Relaxed structures from a DFT study of a neutral Si atom on Ge's site in clean Ge(001)-2×1

They can include metastable forms and reference structures, such as a clean host or a free molecule. Learned potentials proposed many of the starting structures, and made any amorphous part.

A slab (Ge111H16Si), relaxed in r2SCAN+rVV10 with the first 32 atoms held:
128
Lattice="11.3144 0 0 0 11.3144 0 0 0 32.5" pbc="T T F"
H 3.415 0.586 6
H 9.072 0.586 6
H 5.071 2.242 6
H 10.728 2.242 6
H 0.586 3.415 6
H 6.244 3.415 6
H 2.242 5.071 6
H 7.899 5.071 6
H 3.415 6.244 6
H 9.072 6.244 6
H 5.071 7.899 6
H 10.728 7.899 6
H 0.586 9.072 6
H 6.244 9.072 6
H 2.242 10.728 6
H 7.899 10.728 6
Ge 4.243 1.414 7
Ge 9.9 1.414 7
Ge 1.414 4.243 7
Ge 7.072 4.243 7
Ge 4.243 7.072 7
Ge 9.9 7.072 7
Ge 1.414 9.9 7
Ge 7.072 9.9 7
Ge 0 0 8.414
Ge 5.657 0 8.414
Ge 2.829 2.829 8.414
Ge 8.486 2.829 8.414
Ge 0 5.657 8.414
Ge 5.657 5.657 8.414
Ge 2.829 8.486 8.414
Ge 8.486 8.486 8.414
Ge 1.414 1.414 9.816
Ge 7.071 1.418 9.826
Ge 4.243 4.243 9.823
Ge 9.896 4.244 9.819
Ge 1.418 7.07 9.826
Ge 7.072 7.072 9.816
Ge 4.244 9.896 9.819
Ge 9.9 9.9 9.823
Ge 2.829 0 11.222
Ge 8.485 0.001 11.235
Ge 0 2.829 11.222
Ge 5.657 2.835 11.241
Ge 2.835 5.657 11.241
Ge 8.479 5.657 11.228
Ge 0.001 8.485 11.235
Ge 5.657 8.48 11.228
Ge 4.238 1.409 12.639
Ge 9.902 1.423 12.639
Ge 1.409 4.238 12.639
Ge 9.895 7.066 12.639
Ge 1.423 9.902 12.639
Ge 7.066 9.895 12.639
Ge 7.054 4.271 12.661
Ge 4.271 7.054 12.661
Ge 0.004 0.005 14.05
Ge 2.824 2.824 14.049
Ge 8.491 2.846 14.049
Si 5.661 5.661 14.048
Ge 2.846 8.491 14.049
Ge 8.468 8.468 14.049
Ge 11.31 5.653 14.051
Ge 5.653 11.31 14.051
Ge 7.076 1.42 15.438
Ge 4.261 4.262 15.414
Ge 1.419 7.077 15.437
Ge 9.892 9.893 15.436
Ge 1.414 1.413 15.484
Ge 9.903 4.246 15.485
Ge 7.045 7.044 15.46
Ge 4.246 9.903 15.485
Ge 8.485 0 16.838
Ge 5.657 2.837 16.832
Ge 2.835 5.658 16.831
Ge 0 8.487 16.838
Ge 2.829 0 16.906
Ge 0.001 2.828 16.905
Ge 8.478 5.656 16.898
Ge 5.657 8.477 16.898
Ge 4.268 1.443 18.278
Ge 9.877 1.388 18.285
Ge 7.048 4.218 18.286
Ge 1.444 4.267 18.279
Ge 4.219 7.046 18.285
Ge 9.92 7.095 18.278
Ge 1.39 9.876 18.286
Ge 7.096 9.918 18.279
Ge 5.676 0.018 19.691
Ge 8.428 2.768 19.698
Ge 2.889 2.888 19.696
Ge 5.638 5.639 19.699
Ge 0.018 5.675 19.691
Ge 2.77 8.425 19.697
Ge 8.545 8.544 19.696
Ge 11.295 11.295 19.7
Ge 1.436 1.444 20.997
Ge 9.873 4.221 20.997
Ge 7.093 7.102 20.998
Ge 4.213 9.881 20.997
Ge 7.049 1.386 21.217
Ge 4.268 4.264 21.22
Ge 1.39 7.045 21.217
Ge 9.925 9.921 21.22
Ge 2.823 0.005 22.389
Ge 11.313 2.834 22.391
Ge 8.482 5.661 22.39
Ge 5.654 8.493 22.391
Ge 5.659 2.823 22.67
Ge 2.829 5.654 22.671
Ge 0.001 8.482 22.671
Ge 8.488 11.311 22.672
Ge 4.094 1.431 23.992
Ge 9.881 1.565 23.992
Ge 1.449 4.082 23.998
Ge 7.23 4.209 23.994
Ge 9.751 7.089 23.994
Ge 4.222 7.221 23.991
Ge 7.107 9.739 24
Ge 1.573 9.868 23.994
Ge 0.704 0.691 24.779
Ge 10.623 4.95 24.778
Ge 6.36 6.346 24.778
Ge 4.967 10.606 24.777
Ge 2.396 2.379 25.605
Ge 8.932 3.264 25.601
Ge 8.051 8.034 25.606
Ge 3.276 8.92 25.601

A slab (Ge111H16Si), relaxed in r2SCAN+rVV10 with the first 32 atoms held:
128
Lattice="11.3144 0 0 0 11.3144 0 0 0 32.5" pbc="T T F"
H 3.415 0.586 6
H 9.072 0.586 6
H 5.071 2.242 6
H 10.728 2.242 6
H 0.586 3.415 6
H 6.244 3.415 6
H 2.242 5.071 6
H 7.899 5.071 6
H 3.415 6.244 6
H 9.072 6.244 6
H 5.071 7.899 6
H 10.728 7.899 6
H 0.586 9.072 6
H 6.244 9.072 6
H 2.242 10.728 6
H 7.899 10.728 6
Ge 4.243 1.414 7
Ge 9.9 1.414 7
Ge 1.414 4.243 7
Ge 7.072 4.243 7
Ge 4.243 7.072 7
Ge 9.9 7.072 7
Ge 1.414 9.9 7
Ge 7.072 9.9 7
Ge 0 0 8.414
Ge 5.657 0 8.414
Ge 2.829 2.829 8.414
Ge 8.486 2.829 8.414
Ge 0 5.657 8.414
Ge 5.657 5.657 8.414
Ge 2.829 8.486 8.414
Ge 8.486 8.486 8.414
Ge 1.414 1.414 9.816
Ge 7.071 1.418 9.826
Ge 4.243 4.242 9.823
Ge 9.897 4.244 9.819
Ge 1.418 7.071 9.826
Ge 7.071 7.072 9.817
Ge 4.244 9.897 9.819
Ge 9.9 9.9 9.823
Ge 2.829 0 11.222
Ge 8.485 0 11.235
Ge -0.001 2.829 11.222
Ge 5.658 2.835 11.241
Ge 2.835 5.657 11.241
Ge 8.479 5.657 11.229
Ge 0.001 8.485 11.235
Ge 5.657 8.479 11.229
Ge 4.238 1.41 12.639
Ge 9.901 1.423 12.639
Ge 1.41 4.237 12.639
Ge 9.895 7.067 12.639
Ge 1.423 9.902 12.639
Ge 7.067 9.894 12.638
Ge 7.055 4.27 12.661
Ge 4.27 7.055 12.661
Ge 0.011 0.011 14.048
Ge 11.303 5.645 14.049
Si 5.668 5.667 14.047
Ge 5.646 11.302 14.049
Ge 2.83 2.831 14.051
Ge 8.484 2.839 14.05
Ge 2.839 8.484 14.05
Ge 8.475 8.475 14.05
Ge 7.066 1.411 15.438
Ge 4.269 4.272 15.414
Ge 1.409 7.068 15.438
Ge 9.901 9.903 15.436
Ge 1.422 1.42 15.483
Ge 9.897 4.238 15.485
Ge 7.052 7.05 15.46
Ge 4.24 9.895 15.485
Ge 8.486 0.002 16.839
Ge 5.655 2.836 16.832
Ge 2.836 5.66 16.832
Ge 11.311 8.486 16.838
Ge 0.002 2.827 16.905
Ge 8.479 5.655 16.898
Ge 5.659 8.477 16.898
Ge 2.829 11.313 16.905
Ge 4.267 1.442 18.28
Ge 9.878 1.389 18.287
Ge 7.048 4.215 18.283
Ge 1.446 4.266 18.278
Ge 4.22 7.047 18.287
Ge 9.919 7.094 18.28
Ge 1.39 9.873 18.284
Ge 7.098 9.918 18.278
Ge 5.718 0.057 19.689
Ge 2.847 2.847 19.699
Ge 8.468 2.81 19.7
Ge 5.6 5.595 19.697
Ge 0.061 5.714 19.689
Ge 2.81 8.468 19.699
Ge 8.504 8.504 19.699
Ge 11.257 11.252 19.698
Ge 1.378 1.399 20.999
Ge 9.918 4.28 20.997
Ge 7.035 7.056 20.999
Ge 4.258 9.939 20.997
Ge 7.099 1.43 21.216
Ge 4.224 4.214 21.219
Ge 1.44 7.09 21.216
Ge 9.881 9.871 21.22
Ge 2.819 0.016 22.393
Ge 11.3 2.838 22.391
Ge 8.478 5.673 22.391
Ge 5.642 8.497 22.389
Ge 5.664 2.821 22.67
Ge 2.832 5.65 22.67
Ge 0.007 8.48 22.672
Ge 8.491 11.307 22.671
Ge 4.291 1.246 24.002
Ge 10.067 1.368 23.999
Ge 1.275 4.247 23.99
Ge 7.065 4.382 23.988
Ge 9.949 6.902 24.002
Ge 4.408 7.026 23.997
Ge 6.931 9.904 23.989
Ge 1.407 10.041 23.99
Ge 2.152 2.11 24.779
Ge 9.203 3.507 24.777
Ge 7.808 7.766 24.776
Ge 3.546 9.165 24.777
Ge 0.459 0.424 25.604
Ge 10.893 5.194 25.604
Ge 6.115 6.079 25.6
Ge 5.235 10.852 25.603
